Relaxed structures: P-4m2 Ga2AsP(112) [zincblende (110)] on F-43m GaSb(110)

2 cells of Ga2AsP(112) on 3 of GaSb(110), with [11-1] along [1-1-2]; the film is strained by −4.4% and −4.6% in the plane and +2.9% along its normal. The learned potential PET-MAD placed the film on the substrate, for up to three pairs of terminations. DFT then relaxed up to 6 Å on each side of the interface, with the rest of the substrate held and the rest of the film rigid, and the same atoms of each slab alone.

The interface (24 As, 81 Ga, 24 P and 33 Sb atoms), relaxed in r2SCAN+rVV10:
162
Lattice="4.3202 6.1097 0 -8.6404 6.1097 0 0 0 60.48" pbc="T T F"
Sb -2.166 1.736 6.928
Sb -6.486 7.846 6.928
Sb -2.166 7.846 6.928
Ga -0.007 0.458 7.708
Ga -4.328 6.568 7.708
Ga -0.007 6.568 7.708
Ga -2.155 3.026 9.266
Ga -6.476 9.136 9.266
Ga -2.156 9.136 9.266
Sb -4.317 4.568 9.394
Sb 0.003 4.568 9.394
Sb -4.317 10.677 9.394
Ga 0.003 0.015 11.537
Sb -2.157 1.552 11.501
Ga -4.317 6.124 11.537
Ga 0.003 6.124 11.537
Sb -6.477 7.662 11.501
Sb -2.157 7.662 11.501
Ga -2.16 3.055 13.682
Ga 2.16 3.055 13.682
Sb -4.32 4.582 13.682
Sb 0 4.582 13.682
Ga -2.16 9.165 13.682
Sb -4.32 10.692 13.682
Ga 0 0 15.843
Sb -2.16 1.527 15.843
Ga -4.32 6.11 15.843
Ga 0 6.11 15.843
Sb -6.48 7.637 15.843
Sb -2.16 7.637 15.843
Ga -2.16 3.055 18.003
Ga 2.16 3.055 18.003
Sb -4.32 4.582 18.003
Sb 0 4.582 18.003
Ga -2.16 9.165 18.003
Sb -4.32 10.692 18.003
Ga 0 0 20.163
Sb -2.16 1.527 20.163
Ga -4.32 6.11 20.163
Ga 0 6.11 20.163
Sb -6.48 7.637 20.163
Sb -2.16 7.637 20.163
Ga -2.16 3.055 22.323
Ga 2.16 3.055 22.323
Sb -4.32 4.582 22.323
Sb 0 4.582 22.323
Ga -2.16 9.165 22.323
Sb -4.32 10.692 22.323
Sb -6.503 7.598 24.432
Sb -2.136 1.561 24.507
Ga -4.345 6.104 24.482
Ga 0.019 6.154 24.454
Sb -2.164 7.616 24.46
Ga -4.324 12.163 24.525
Ga 2.113 3.018 26.54
Ga -2.192 3.276 26.545
Sb 0.057 4.615 26.579
Sb -4.308 10.546 26.636
Sb -4.413 4.657 26.696
Ga -2.119 9.054 26.652
Sb -2.099 1.542 28.485
Sb -6.747 7.718 28.723
Ga 0.203 5.997 28.816
Ga -4.49 6.363 28.798
Sb -1.947 7.459 28.808
Ga -4.358 11.979 28.825
As -5.848 5.057 30.751
Ga 0.892 2.801 30.892
P 0.906 5.109 30.915
As -1.398 2.028 30.974
Ga 3.203 5.695 31.02
Ga -1.658 8.794 31.111
P -3.941 8.442 31.18
Ga -3.897 6.201 31.576
Ga -0.169 5.832 32.911
Ga -2.55 2.756 33.003
Ga -6.708 5.811 33.032
P -0.397 8.124 32.989
As -2.443 5.115 33.079
As -6.939 8.179 33.075
P -4.612 11.271 33.14
Ga -4.723 8.992 33.234
P -1.501 2.104 35.049
Ga -1.354 8.897 35.015
Ga 0.705 2.752 35.145
P -5.714 5.099 35.057
As 0.731 5.118 35.052
Ga -3.52 5.795 35.143
Ga 2.96 5.923 35.064
As -3.594 8.152 35.145
Ga -2.451 2.809 37.061
P -2.503 5.11 37.108
Ga -0.312 5.818 37.149
Ga -6.772 5.864 37.061
P -6.823 8.165 37.108
As -0.365 8.175 37.104
Ga -4.632 8.873 37.149
As -4.685 11.23 37.104
As -1.451 2.057 39.122
Ga 0.783 2.801 39.079
As -5.771 5.112 39.122
P 0.732 5.102 39.126
Ga -3.537 5.856 39.079
P -3.589 8.157 39.126
Ga 2.922 5.811 39.167
Ga -1.398 8.865 39.167
As -2.536 5.104 41.14
Ga -0.302 5.848 41.097
P -0.354 8.149 41.144
As -6.856 8.159 41.14
Ga -4.622 8.903 41.097
P -4.674 11.204 41.144
Ga -2.483 2.748 41.186
Ga -6.804 5.803 41.186
Ga 2.932 5.84 43.115
Ga -1.388 8.895 43.115
P -1.44 2.031 43.162
Ga 0.751 2.74 43.204
P -5.76 5.086 43.162
As 0.698 5.096 43.158
Ga -3.569 5.795 43.204
As -3.622 8.151 43.158
Ga -2.473 2.778 45.134
Ga -6.794 5.833 45.134
P -2.525 5.078 45.18
Ga -0.334 5.787 45.222
P -6.845 8.133 45.18
As -0.387 8.143 45.176
Ga -4.654 8.842 45.222
As -4.707 11.198 45.176
As -1.473 2.026 47.194
Ga 0.761 2.77 47.152
As -5.793 5.081 47.194
P 0.71 5.071 47.198
Ga -3.559 5.825 47.152
Ga 2.9 5.779 47.24
P -3.611 8.125 47.198
Ga -1.42 8.834 47.24
Ga -2.527 2.747 49.217
As -2.574 5.108 49.232
Ga -6.847 5.802 49.217
Ga -0.321 5.826 49.152
P -0.395 8.133 49.24
As -6.894 8.163 49.232
Ga -4.641 8.881 49.152
P -4.716 11.187 49.24
P -1.469 2.01 51.173
P -5.79 5.065 51.173
As 0.699 5.091 51.204
As -3.621 8.146 51.204
Ga 2.961 5.814 51.3
Ga -1.359 8.868 51.3
Ga 0.718 2.724 51.35
Ga -3.602 5.779 51.35
Ga -2.784 2.962 52.816
Ga -7.104 6.017 52.816
Ga -0.716 6.051 52.855
Ga -5.036 9.105 52.855
P -2.72 5.151 53.454
P -7.041 8.206 53.454
As -0.559 8.292 53.574
As -4.88 11.347 53.574

The strained slab of P-4m2 Ga2AsP(112) [zincblende (110)] alone (24 As, 48 Ga and 24 P atoms), relaxed in r2SCAN+rVV10:
96
Lattice="4.3202 6.1097 0 -8.6404 6.1097 0 0 0 36" pbc="T T F"
As -1.655 2.169 6.56
As -5.975 5.224 6.56
P 0.602 5.258 6.68
P -3.718 8.312 6.68
Ga 0.406 3.069 7.283
Ga 2.646 6.043 7.328
Ga -3.915 6.123 7.282
Ga -1.674 9.098 7.328
Ga -2.443 2.732 8.844
Ga -6.763 5.787 8.843
Ga -0.288 5.88 8.782
Ga -4.609 8.934 8.782
As -2.533 5.112 8.935
As -6.854 8.166 8.935
P -0.339 8.181 8.97
P -4.66 11.236 8.97
P -1.444 2.075 10.905
P -5.764 5.13 10.905
As 0.681 5.134 10.901
Ga 2.926 5.88 10.928
As -3.64 8.188 10.901
Ga -1.395 8.935 10.928
Ga 0.758 2.767 11.001
Ga -3.562 5.822 11
Ga -2.455 2.81 12.91
Ga -6.775 5.865 12.91
P -2.506 5.111 12.956
Ga -0.316 5.819 12.998
P -6.827 8.165 12.956
As -0.368 8.176 12.953
Ga -4.636 8.874 12.998
As -4.689 11.23 12.953
Ga 0.78 2.802 14.928
Ga -3.54 5.857 14.928
As -1.454 2.058 14.971
As -5.774 5.113 14.971
P 0.728 5.103 14.974
Ga 2.919 5.811 15.016
P -3.592 8.158 14.974
Ga -1.401 8.866 15.016
Ga -0.306 5.849 16.946
Ga -4.626 8.904 16.946
Ga -2.487 2.749 17.034
As -2.54 5.105 16.989
Ga -6.807 5.804 17.034
P -0.357 8.15 16.992
As -6.86 8.16 16.989
P -4.678 11.205 16.992
P -1.443 2.032 19.011
P -5.763 5.087 19.011
As 0.695 5.097 19.007
Ga 2.929 5.841 18.964
As -3.625 8.152 19.007
Ga -1.391 8.896 18.964
Ga 0.748 2.741 19.052
Ga -3.572 5.796 19.052
Ga -2.477 2.779 20.982
P -2.528 5.079 21.029
Ga -6.797 5.833 20.982
P -6.849 8.134 21.029
As -0.391 8.144 21.025
As -4.711 11.199 21.025
Ga -0.338 5.788 21.071
Ga -4.658 8.843 21.071
As -1.476 2.027 23.043
Ga 0.758 2.771 23
As -5.796 5.082 23.043
P 0.706 5.071 23.047
Ga -3.562 5.826 23
P -3.614 8.126 23.047
Ga 2.897 5.78 23.089
Ga -1.423 8.835 23.089
Ga -0.324 5.827 25.001
Ga -4.645 8.882 25.001
Ga -2.53 2.748 25.065
As -2.577 5.109 25.081
Ga -6.85 5.803 25.065
P -0.399 8.133 25.088
As -6.898 8.164 25.081
P -4.719 11.188 25.088
P -1.473 2.011 27.022
P -5.793 5.066 27.022
As 0.695 5.092 27.053
Ga 2.958 5.814 27.148
As -3.625 8.147 27.053
Ga -1.362 8.869 27.148
Ga 0.715 2.725 27.199
Ga -3.606 5.78 27.199
Ga -2.787 2.963 28.665
Ga -7.107 6.018 28.665
Ga -0.719 6.052 28.704
Ga -5.04 9.106 28.704
P -2.724 5.152 29.302
P -7.044 8.207 29.302
As -0.563 8.293 29.423
As -4.883 11.348 29.423
